Relaxed surfaces of La2Pd2In (P4/mbm)

Miller indices refer to the conventional cell with roughly a = 7.9 Å, c = 4.0 Å. A slab's termination, or an adsorbate's site, needn't be the most stable one. Unless it was free, the lattice is the bulk crystal's, which may come from another functional.

A (001) slab (4 In, 8 La and 8 Pd atoms), relaxed in RPBE with the first 10 atoms held:
20
Lattice="8.0711 0 0 0 8.0711 0 0 0 21.633" pbc="T T F"
In 0 0 9.818
Pd 5.064 1.029 9.818
Pd 1.029 3.007 9.818
In 4.036 4.036 9.818
Pd 7.042 5.064 9.818
Pd 3.007 7.042 9.818
La 2.612 1.424 11.815
La 6.647 2.612 11.815
La 1.424 5.459 11.815
La 5.459 6.647 11.815
La 2.61 1.426 8.041
La 6.645 2.61 8.041
La 1.426 5.461 8.041
La 5.461 6.645 8.041
Pd 5.088 1.052 13.645
Pd 1.052 2.983 13.645
Pd 7.019 5.088 13.645
Pd 2.983 7.019 13.645
In 0 0 13.724
In 4.036 4.036 13.724

A (001) slab (4 In, 8 La and 8 Pd atoms), relaxed in RPBE with the first 10 atoms held:
20
Lattice="8.0711 0 0 0 8.0711 0 0 0 21.633" pbc="T T F"
La 2.61 1.426 6.791
La 6.645 2.61 6.791
La 1.426 5.461 6.791
La 5.461 6.645 6.791
In 0 0 8.568
Pd 5.064 1.029 8.568
Pd 1.029 3.007 8.568
In 4.036 4.036 8.568
Pd 7.042 5.064 8.568
Pd 3.007 7.042 8.568
La 2.641 1.395 10.698
La 6.676 2.641 10.698
La 1.395 5.43 10.698
La 5.43 6.676 10.698
Pd 5.103 1.067 12.513
Pd 1.067 2.968 12.513
Pd 7.004 5.103 12.513
Pd 2.968 7.004 12.513
In 0 0 12.57
In 4.036 4.036 12.57

A (001) slab with C added as an adsorbate (1 C, 4 In, 8 La and 8 Pd atoms), relaxed in RPBE with the first 10 atoms held:
21
Lattice="8.0711 0 0 0 8.0711 0 0 0 21.633" pbc="T T F"
In 0 0 6.659
Pd 5.088 1.052 6.738
Pd 1.052 2.983 6.738
In 4.036 4.036 6.659
Pd 7.019 5.088 6.738
Pd 2.983 7.019 6.738
La 2.612 1.424 8.568
La 6.647 2.612 8.568
La 1.424 5.459 8.568
La 5.459 6.647 8.568
In 4.013 4.015 10.624
Pd 3.018 7.053 10.641
In 8.051 8.048 10.624
Pd 5.092 1.057 10.703
Pd 1.019 3.001 10.731
Pd 7.036 5.054 10.731
La 6.667 2.631 12.355
La 2.592 1.277 12.652
La 1.518 5.554 12.657
La 5.312 6.627 12.652
C 3.11 7.146 13.16

A (001) slab (4 In, 8 La and 8 Pd atoms), relaxed in RPBE with the first 10 atoms held:
20
Lattice="8.0711 0 0 0 8.0711 0 0 0 21.633" pbc="T T F"
In 0 0 6.659
Pd 5.088 1.052 6.738
Pd 1.052 2.983 6.738
In 4.036 4.036 6.659
Pd 7.019 5.088 6.738
Pd 2.983 7.019 6.738
La 2.612 1.424 8.568
La 6.647 2.612 8.568
La 1.424 5.459 8.568
La 5.459 6.647 8.568
In 0 0 10.611
In 4.036 4.036 10.61
Pd 5.057 1.022 10.75
Pd 1.022 3.014 10.75
Pd 7.049 5.057 10.75
Pd 3.014 7.049 10.75
La 2.605 1.431 12.451
La 6.641 2.605 12.451
La 1.431 5.466 12.451
La 5.466 6.641 12.451
